Relaxed structures: Cmcm ScGe(010) on Fddd TiSi2(001)

4 cells of ScGe(010) on 3 of TiSi2(001), with [100] along [010]; the film is strained by +2.6% and −4.7% in the plane and +0.3% along its normal. The learned potential PET-MAD placed the film on the substrate, for up to three pairs of terminations. DFT then relaxed up to 6 Å on each side of the interface, with the rest of the substrate held and the rest of the film rigid, and the same atoms of each slab alone.

The interface (24 Ge, 24 Sc, 36 Si and 18 Ti atoms), relaxed in r2SCAN+rVV10:
102
Lattice="7.1139 4.1312 0 -7.1555 4.1312 0 0 0 40.32" pbc="T T F"
Si -2.375 1.488 7.395
Si 2.381 1.488 7.395
Si -0.024 2.642 7.397
Ti -2.403 4.13 7.373
Ti 2.353 4.13 7.373
Ti 7.11 4.13 7.373
Si -0.018 5.619 7.395
Si -2.423 6.773 7.397
Si 2.333 6.773 7.397
Si 0.021 1.376 9.504
Si -2.422 2.752 9.502
Si 2.334 2.752 9.502
Ti -4.778 4.131 9.476
Ti -0.022 4.131 9.476
Ti 4.735 4.131 9.476
Si -2.378 5.507 9.504
Si 2.378 5.507 9.504
Si -0.065 6.883 9.502
Ti -1.2 2.065 11.611
Ti 3.556 2.065 11.611
Si -3.562 3.47 11.608
Si 1.195 3.47 11.608
Si 5.951 3.47 11.608
Si -5.997 4.792 11.608
Si -1.241 4.792 11.608
Si 3.515 4.792 11.608
Ti 1.157 6.197 11.611
Ti 1.18 2.074 13.728
Si -1.186 3.449 13.711
Si -5.931 3.45 13.736
Si 3.586 3.453 13.722
Si -3.63 4.811 13.722
Si 1.143 4.814 13.711
Si 5.887 4.813 13.736
Ti -1.224 6.19 13.727
Ti -3.579 2.066 13.753
Ti 0 0.003 15.819
Ti -2.413 4.097 15.807
Ti 2.372 4.17 15.808
Si -2.328 1.391 15.939
Si 2.404 1.4 15.89
Si 4.71 2.737 15.889
Si -0.045 2.786 15.868
Si 0.003 5.48 15.867
Si 2.285 6.876 15.938
Si -0.036 1.431 17.877
Si 2.328 2.833 17.901
Si -2.37 5.436 17.895
Si -0.004 6.836 17.874
Si -2.439 2.807 18.129
Ti -0.021 4.135 18.138
Ti 4.786 4.056 18.124
Ti -4.827 4.212 18.123
Si 2.397 5.467 18.13
Sc -0.922 1.65 20.348
Sc 0.871 6.641 20.348
Sc 2.608 3.641 20.413
Sc -2.658 4.653 20.411
Ge -3.583 2.083 20.74
Ge 5.319 3.198 20.786
Ge -0.025 4.145 20.841
Ge -5.37 5.094 20.784
Ge 0.877 2.576 22.628
Ge -0.929 5.717 22.626
Ge -4.486 3.626 22.652
Ge 4.435 4.668 22.653
Sc -0.005 0.015 23.115
Sc 3.552 2.081 23.12
Sc -1.806 3.118 23.113
Sc 1.755 5.175 23.113
Sc 0.874 2.598 25.398
Sc -4.482 3.63 25.398
Sc 4.431 4.663 25.398
Sc -0.925 5.696 25.398
Ge -0.005 0.016 25.859
Ge 3.552 2.082 25.859
Ge -1.805 3.114 25.859
Ge 1.752 5.18 25.859
Ge -0.905 1.566 27.69
Ge 2.652 3.631 27.69
Ge -2.704 4.664 27.69
Ge 0.852 6.73 27.69
Sc 1.773 1.048 28.15
Sc -3.584 2.081 28.15
Sc 5.33 3.114 28.15
Sc -0.027 4.147 28.15
Sc -0.903 1.567 30.422
Sc 2.654 3.633 30.422
Sc -2.702 4.665 30.422
Sc 0.855 6.731 30.422
Ge 1.773 1.051 30.902
Ge -3.583 2.084 30.902
Ge 5.33 3.117 30.902
Ge -0.026 4.15 30.902
Ge 0.875 2.602 32.803
Ge -4.481 3.635 32.803
Ge 4.433 4.668 32.803
Ge -0.924 5.701 32.803
Sc -0.004 0.019 33.029
Sc 3.553 2.085 33.029
Sc -1.804 3.118 33.029
Sc 1.753 5.183 33.029

The strained slab of Cmcm ScGe(010) alone (24 Ge and 24 Sc atoms), relaxed in r2SCAN+rVV10:
48
Lattice="7.1139 4.1312 0 -7.1555 4.1312 0 0 0 25.6" pbc="T T F"
Sc -0.904 1.573 6.545
Sc 2.653 3.639 6.545
Sc -2.703 4.671 6.545
Sc 0.854 6.737 6.545
Ge 1.775 1.057 6.772
Ge -3.581 2.09 6.772
Ge 5.332 3.123 6.772
Ge -0.024 4.156 6.772
Ge 0.874 2.605 8.672
Ge -4.482 3.638 8.672
Ge 4.431 4.67 8.672
Ge -0.925 5.703 8.672
Sc -0.003 0.022 9.152
Sc 3.554 2.088 9.152
Sc -1.802 3.121 9.152
Sc 1.755 5.186 9.152
Sc 0.873 2.602 11.424
Sc -4.483 3.634 11.424
Sc 4.43 4.667 11.424
Sc -0.926 5.7 11.424
Ge -0.006 0.02 11.884
Ge 3.551 2.086 11.884
Ge -1.806 3.119 11.884
Ge 1.751 5.184 11.884
Ge -0.906 1.57 13.716
Ge 2.651 3.635 13.716
Ge -2.705 4.668 13.716
Ge 0.852 6.734 13.716
Sc 1.772 1.052 14.176
Sc -3.585 2.085 14.176
Sc 5.329 3.118 14.176
Sc -0.028 4.151 14.176
Sc -0.904 1.571 16.448
Sc 2.653 3.637 16.448
Sc -2.703 4.67 16.448
Sc 0.854 6.735 16.448
Ge 1.772 1.055 16.928
Ge -3.584 2.088 16.928
Ge 5.329 3.121 16.928
Ge -0.027 4.154 16.928
Ge 0.875 2.606 18.828
Ge -4.482 3.639 18.828
Ge 4.432 4.672 18.828
Ge -0.925 5.705 18.828
Sc -0.005 0.023 19.055
Sc 3.552 2.089 19.055
Sc -1.804 3.122 19.055
Sc 1.753 5.187 19.055
